Relaxed surfaces of Hf2NBi (P63/mmc)

Miller indices refer to the conventional cell with roughly a = 3.4 Å, c = 14.5 Å. A slab's termination, or an adsorbate's site, needn't be the most stable one. Unless it was free, the lattice is the bulk crystal's, which may come from another functional.

A (0001) slab (2 Bi, 4 Hf and 2 N atoms), relaxed in RPBE with the first 3 atoms held:
8
Lattice="3.5053 0 0 -1.7527 3.0357 0 0 0 26.4193" pbc="T T F"
N 0 0 10.937
Hf 1.753 1.012 12.046
Bi 0 2.024 14.373
Bi 1.753 1.012 7.34
Hf 0 2.024 9.806
Hf 1.753 1.012 16.718
N 0 0 17.838
Hf 0 2.024 18.973

A (0001) slab with CO added as an adsorbate (6 Bi, 1 C, 12 Hf, 6 N and 1 O atoms), relaxed in RPBE with the first 15 atoms held:
26
Lattice="0 6.0714 0 -5.258 3.0357 0 0 0 26.4193" pbc="T T F"
Bi -1.753 1.012 6.09
Bi -3.505 4.048 6.09
Bi 0 4.048 6.09
Hf -3.505 2.024 8.556
Hf 0 2.024 8.556
Hf -1.753 5.06 8.556
N 0 0 9.687
N -1.753 3.036 9.687
N -3.505 6.071 9.687
Hf -1.753 1.012 10.796
Hf -3.505 4.048 10.796
Hf 0 4.048 10.796
Bi -3.505 2.024 13.123
Bi 0 2.024 13.123
Bi -1.753 5.06 13.123
Hf -1.793 7.06 15.358
Hf -3.435 4.057 15.537
Hf -5.214 7.139 15.537
N -1.679 3.007 16.573
N -5.246 3.114 16.573
N -3.531 6.056 16.584
Hf -0.144 1.94 17.809
Hf -3.298 1.963 17.789
Hf -1.702 5.27 17.789
C -1.565 1.12 19.062
O -2.727 6.521 19.351

A (0001) slab with CO added as an adsorbate (6 Bi, 1 C, 12 Hf, 6 N and 1 O atoms), relaxed in RPBE with the first 15 atoms held:
26
Lattice="0 6.0714 0 -5.258 3.0357 0 0 0 26.4193" pbc="T T F"
Bi -1.753 1.012 6.09
Bi -3.505 4.048 6.09
Bi 0 4.048 6.09
Hf -3.505 2.024 8.556
Hf 0 2.024 8.556
Hf -1.753 5.06 8.556
N 0 0 9.687
N -1.753 3.036 9.687
N -3.505 6.071 9.687
Hf -1.753 1.012 10.796
Hf -3.505 4.048 10.796
Hf 0 4.048 10.796
Bi -3.505 2.024 13.123
Bi 0 2.024 13.123
Bi -1.753 5.06 13.123
Hf -1.809 1.044 15.507
Hf -3.47 4.02 15.457
Hf -5.217 7.068 15.457
N -0.052 0.032 16.415
N -1.749 2.957 16.677
N -3.437 6.109 16.677
Hf -5.164 4.975 17.724
Hf -1.631 5.022 17.724
Hf -3.786 2.188 17.896
C -0.014 0.009 19.076
O -1.191 0.688 19.188

A (0001) slab (6 Bi, 12 Hf and 6 N atoms), relaxed in RPBE with the first 15 atoms held:
24
Lattice="0 6.0714 0 -5.258 3.0357 0 0 0 26.4193" pbc="T T F"
Bi -1.753 1.012 6.09
Bi -3.505 4.048 6.09
Bi 0 4.048 6.09
Hf -3.505 2.024 8.556
Hf 0 2.024 8.556
Hf -1.753 5.06 8.556
N 0 0 9.687
N -1.753 3.036 9.687
N -3.505 6.071 9.687
Hf -1.753 1.012 10.796
Hf -3.505 4.048 10.796
Hf 0 4.048 10.796
Bi -3.505 2.024 13.123
Bi 0 2.024 13.123
Bi -1.753 5.06 13.123
Hf -1.757 7.081 15.441
Hf -3.503 4.049 15.474
Hf -5.255 7.085 15.474
N -5.251 3.036 16.585
N -1.749 3.042 16.585
N -3.516 6.065 16.586
Hf -3.458 2.001 17.724
Hf -0.034 2.004 17.721
Hf -1.749 5.112 17.724
